Relaxed structures: La2Al2Se

Films of La2Al2Se were cut with (11-20) or (10-11) faces. Each has the bulk's composition, and bare surfaces. Indices refer to the conventional cell of the ordered crystal (R-3m). The in-plane lattice was held at the bulk's, and all atoms relaxed.

La2Al2Se (R-3m), relaxed in PBEsol:
{"group": "R-3m", "cell": {"a": 4.369, "c": 23.41}, "sites": [["Al", "6c", 0, 0, 0.1713], ["La", "6c", 0, 0, 0.406], ["Se", "3a", 0, 0, 0]]}

The (11-20) surface of La2Al2Se (R-3m), 8.7 Å film, relaxed in r2SCAN:
20
Lattice="8.479 0.0781 0 -2.3375 7.232 0 0 0 19.5534" pbc="T T F"
Al 3.31 2.387 6.411
Al 2.832 4.923 6.411
La 6.239 0.848 6.6
Se -1.169 3.616 6.607
La -0.097 6.462 6.6
Se 0 0 8.595
Al 3.931 1.289 8.648
Al 2.211 6.021 8.648
La 0.932 2.971 8.662
La 5.21 4.339 8.662
La 6.379 0.723 10.892
Al 3.38 2.405 10.905
Al 2.762 4.905 10.905
La -0.237 6.587 10.892
Se -1.169 3.616 10.959
Se 0 0 12.946
La 1.072 2.846 12.954
La 5.07 4.464 12.954
Al 4.001 1.307 13.143
Al 2.141 6.003 13.143

The (11-20) surface of La2Al2Se (R-3m), 8.7 Å film, relaxed in PBEsol:
20
Lattice="8.201 -0.0002 0 -2.3274 7.2006 0 0 0 19.5534" pbc="T T F"
Al 3.201 2.337 6.417
Al 2.673 4.864 6.417
La 6.082 0.779 6.618
Se -1.164 3.6 6.574
La -0.208 6.421 6.618
Se 0 0 8.62
Al 3.777 1.242 8.657
La 0.834 2.935 8.686
La 5.04 4.265 8.686
Al 2.096 5.959 8.657
La 6.204 0.665 10.867
Al 3.26 2.358 10.897
Se -1.164 3.6 10.933
Al 2.614 4.842 10.897
La -0.33 6.535 10.867
La 0.956 2.821 12.935
La 4.918 4.379 12.935
Se 0 0 12.98
Al 3.837 1.264 13.136
Al 2.037 5.937 13.136

The (10-11) surface of La2Al2Se (R-3m), 14.9 Å film, relaxed in r2SCAN:
20
Lattice="8.479 0.0667 0 -1.1688 4.2296 0 0 0 27.2383" pbc="T T F"
La 2.195 0.607 6.723
Al 3.707 3.301 7.235
Se 0.027 2.284 8.024
Al 4.564 1.261 8.596
La 6.424 4.051 9.524
La 2.174 2.877 10.253
Al 5.19 1.434 11.084
Se 1.191 0.329 11.738
Al 4.558 3.536 12.385
La 7.59 2.097 13.281
La 3.318 0.917 13.957
Al 5.182 3.708 14.853
Se 1.239 2.619 15.5
Al 5.719 1.58 16.154
La 0.256 0.071 16.985
La 3.316 3.193 17.714
Al 6.345 1.753 18.642
Se 2.403 0.664 19.214
Al 6.033 3.943 20.003
La 0.234 2.341 20.515

The (10-11) surface of La2Al2Se (R-3m), 14.9 Å film, relaxed in PBEsol:
20
Lattice="8.201 -0.0002 0 -1.1637 4.2112 0 0 0 27.2383" pbc="T T F"
La 2.023 0.559 6.749
Al 3.518 3.239 7.24
Se -0.062 2.249 8.034
Al 4.387 1.212 8.606
La 6.18 3.974 9.555
La 2.019 2.824 10.256
Al 4.964 1.372 11.099
Se 1.142 0.315 11.747
Al 4.396 3.481 12.386
La 7.36 2.034 13.274
La 3.168 0.875 13.965
Al 4.969 3.639 14.852
Se 1.186 2.594 15.491
Al 5.565 1.538 16.139
La 0.308 0.085 16.982
La 3.185 3.146 17.683
Al 6.141 1.697 18.633
Se 2.389 0.66 19.204
Al 5.846 3.882 19.998
La 0.304 2.35 20.489
